Relaxed structures: Sc6TeO12

In Sc6TeO12, one Sc atom in 12 was replaced by Y or In. All runs used one cell of 38 atoms, in which the atoms and the lattice relaxed.

Y substituting for Sc in Sc6TeO12 (R-3), 1 in 12, relaxed in HSE06:
38
Lattice="-0.0237 5.3632 5.8384 4.6535 2.7006 -5.8747 -4.6151 2.7058 -5.8418" pbc="T T T"
O -1.893 5.23 -8.247
O 0.828 7.163 -8.225
O -0.728 3.727 -6.452
O 1.94 5.565 -6.443
O -1.114 6.988 -6.432
Sc 1.349 3.656 -6.095
Sc -2.115 5.179 -6.113
Sc 0.868 7.342 -6.11
Te 4.637 2.709 -5.858
O 3.621 3.994 -4.859
O -0.636 9.292 -4.826
O -3.091 2.946 -4.731
O 0.975 4.081 -3.975
O -1.596 5.166 -4.009
O 0.641 6.846 -4.018
Sc 0.851 2 -3.163
Sc -3.282 6.34 -3.159
Sc 2.494 7.752 -3.166
Te 0.002 5.377 -2.974
Sc -2.486 2.933 -2.663
Sc 3.349 4.444 -2.716
Sc -0.836 8.81 -2.729
O 1.141 9.156 -2.409
O -1.009 6.687 -2.01
O -0.626 3.911 -1.901
O 1.6 5.618 -1.931
O 3.042 7.837 -1.071
O 0.637 1.5 -1.008
O -3.612 6.788 -0.977
Sc -0.83 3.355 0.235
Sc 2.141 5.658 0.222
Y -1.39 7.117 0.18
O 1.129 3.833 0.539
O 0.836 7.164 0.548
O -1.932 5.069 0.586
O -0.756 3.592 2.384
O 1.891 5.576 2.367
O -1.136 6.901 2.429

Y substituting for Sc in Sc6TeO12 (R-3), 1 in 12, relaxed in PBEsol:
38
Lattice="-0.0217 5.3459 5.8283 4.6459 2.6936 -5.8644 -4.6054 2.6952 -5.8314" pbc="T T T"
O 1.167 3.793 -8.233
O -1.88 5.204 -8.233
O 0.817 7.138 -8.212
O -0.714 3.717 -6.438
O 1.931 5.557 -6.431
O -1.112 6.955 -6.42
Sc 1.357 3.643 -6.093
Sc -2.116 5.155 -6.107
Sc 0.867 7.331 -6.105
Te 4.627 2.703 -5.85
O 3.583 3.988 -4.845
O -0.621 9.233 -4.813
O -3.065 2.96 -4.724
O 1.006 4.061 -3.976
O -1.611 5.124 -4.002
O 0.634 6.854 -4.012
Sc 0.85 2.001 -3.162
Sc -3.27 6.314 -3.16
Sc 2.486 7.724 -3.167
Te 0.006 5.358 -2.968
Sc -2.474 2.93 -2.653
Sc 3.336 4.433 -2.704
Sc -0.828 8.772 -2.719
O -1.034 6.67 -2.001
O -0.617 3.871 -1.888
O 1.62 5.622 -1.92
O 3.018 7.788 -1.073
O 0.63 1.521 -1.017
O -3.581 6.757 -0.987
Sc -0.827 3.336 0.24
Sc 2.145 5.643 0.23
Y -1.384 7.098 0.189
O 1.131 3.828 0.541
O 0.832 7.142 0.548
O -1.921 5.048 0.585
O -0.746 3.582 2.378
O 1.883 5.563 2.363
O -1.132 6.869 2.428

In substituting for Sc in Sc6TeO12 (R-3), 1 in 12, relaxed in HSE06:
38
Lattice="0.0011 5.3409 5.828 4.6376 2.6765 -5.8327 -4.6368 2.6748 -5.8329" pbc="T T T"
O 1.127 3.794 -8.194
O -1.906 5.154 -8.203
O 0.783 7.093 -8.206
O -0.77 3.617 -6.39
O 1.917 5.552 -6.385
O -1.13 6.9 -6.392
Sc 1.337 3.632 -6.061
Sc -2.147 5.088 -6.069
Sc 0.833 7.333 -6.075
O -3.058 2.886 -4.79
O 3.634 3.958 -4.815
O -0.624 9.199 -4.809
O -1.604 5.121 -3.96
O 0.619 6.834 -3.961
O 0.989 4.061 -3.942
Sc -3.325 6.293 -3.153
Sc 0.852 1.987 -3.142
Sc 2.483 7.736 -3.131
Te 0 5.344 -2.93
Sc -2.484 2.935 -2.674
Sc 3.333 4.401 -2.689
Sc -0.838 8.714 -2.703
O -0.623 3.87 -1.879
O 1.6 5.575 -1.893
O -1.014 6.638 -1.937
O -3.694 6.722 -1.053
O 0.63 1.496 -1.022
O 3.032 7.813 -1.038
Te 4.632 8.017 -0.009
Sc -0.835 3.354 0.233
Sc 2.155 5.61 0.237
In -1.303 7.066 0.21
O 1.129 3.795 0.549
O -1.929 5.13 0.557
O 0.851 7.109 0.563
O -0.782 3.586 2.359
O 1.916 5.538 2.369
O -1.114 6.874 2.426

In substituting for Sc in Sc6TeO12 (R-3), 1 in 12, relaxed in PBEsol:
38
Lattice="0.0032 5.3265 5.8192 4.6268 2.6741 -5.8267 -4.6246 2.6692 -5.8272" pbc="T T T"
O 1.129 3.796 -8.184
O -1.894 5.138 -8.196
O 0.775 7.079 -8.2
O -0.756 3.616 -6.386
O 1.91 5.549 -6.379
O -1.129 6.878 -6.389
Sc 1.348 3.626 -6.062
Sc -2.146 5.074 -6.072
Sc 0.829 7.325 -6.079
O -3.034 2.913 -4.778
O 3.589 3.956 -4.808
O -0.605 9.15 -4.803
O -1.617 5.087 -3.964
O 0.608 6.849 -3.962
O 1.021 4.049 -3.943
Sc -3.304 6.275 -3.159
Sc 0.848 1.994 -3.144
Sc 2.471 7.711 -3.134
Te 0.001 5.332 -2.929
Sc -2.47 2.931 -2.663
Sc 3.318 4.397 -2.681
Sc -0.831 8.69 -2.699
O -0.608 3.832 -1.873
O 1.617 5.59 -1.887
O -1.051 6.628 -1.94
O -3.656 6.699 -1.062
O 0.616 1.525 -1.024
O 3.009 7.771 -1.045
Te 4.624 8 -0.013
Sc -0.828 3.335 0.238
Sc 2.158 5.602 0.244
In -1.305 7.049 0.211
O 1.131 3.796 0.547
O -1.92 5.104 0.558
O 0.851 7.096 0.561
O -0.771 3.574 2.355
O 1.909 5.532 2.365
O -1.11 6.844 2.429

In substituting for Sc in Sc6TeO12 (R-3), 1 in 12, relaxed in r2SCAN:
38
Lattice="0.0028 5.3453 5.8367 4.6419 2.6817 -5.8427 -4.6403 2.6775 -5.8434" pbc="T T T"
O 1.13 3.805 -8.209
O -1.903 5.157 -8.219
O 0.781 7.102 -8.222
O -0.766 3.622 -6.4
O 1.917 5.563 -6.395
O -1.131 6.903 -6.403
Sc 1.347 3.638 -6.072
Sc -2.151 5.089 -6.082
Sc 0.831 7.347 -6.087
O -3.055 2.908 -4.798
O 3.619 3.96 -4.823
O -0.609 9.197 -4.819
O -1.608 5.11 -3.969
O 0.608 6.856 -3.968
O 1.009 4.071 -3.95
Sc -3.319 6.299 -3.16
Sc 0.849 1.997 -3.147
Sc 2.483 7.739 -3.138
Te 0.001 5.35 -2.935
Sc -2.482 2.943 -2.679
Sc 3.33 4.407 -2.694
Sc -0.833 8.718 -2.71
O -0.61 3.86 -1.882
O 1.607 5.598 -1.895
O -1.034 6.641 -1.94
O -3.677 6.732 -1.057
O 0.619 1.511 -1.024
O 3.033 7.806 -1.043
Te 4.639 8.026 -0.011
Sc -0.831 3.35 0.233
Sc 2.161 5.622 0.238
In -1.309 7.073 0.208
O 1.132 3.804 0.548
O -1.927 5.129 0.557
O 0.85 7.118 0.561
O -0.778 3.588 2.363
O 1.917 5.547 2.373
O -1.114 6.875 2.429
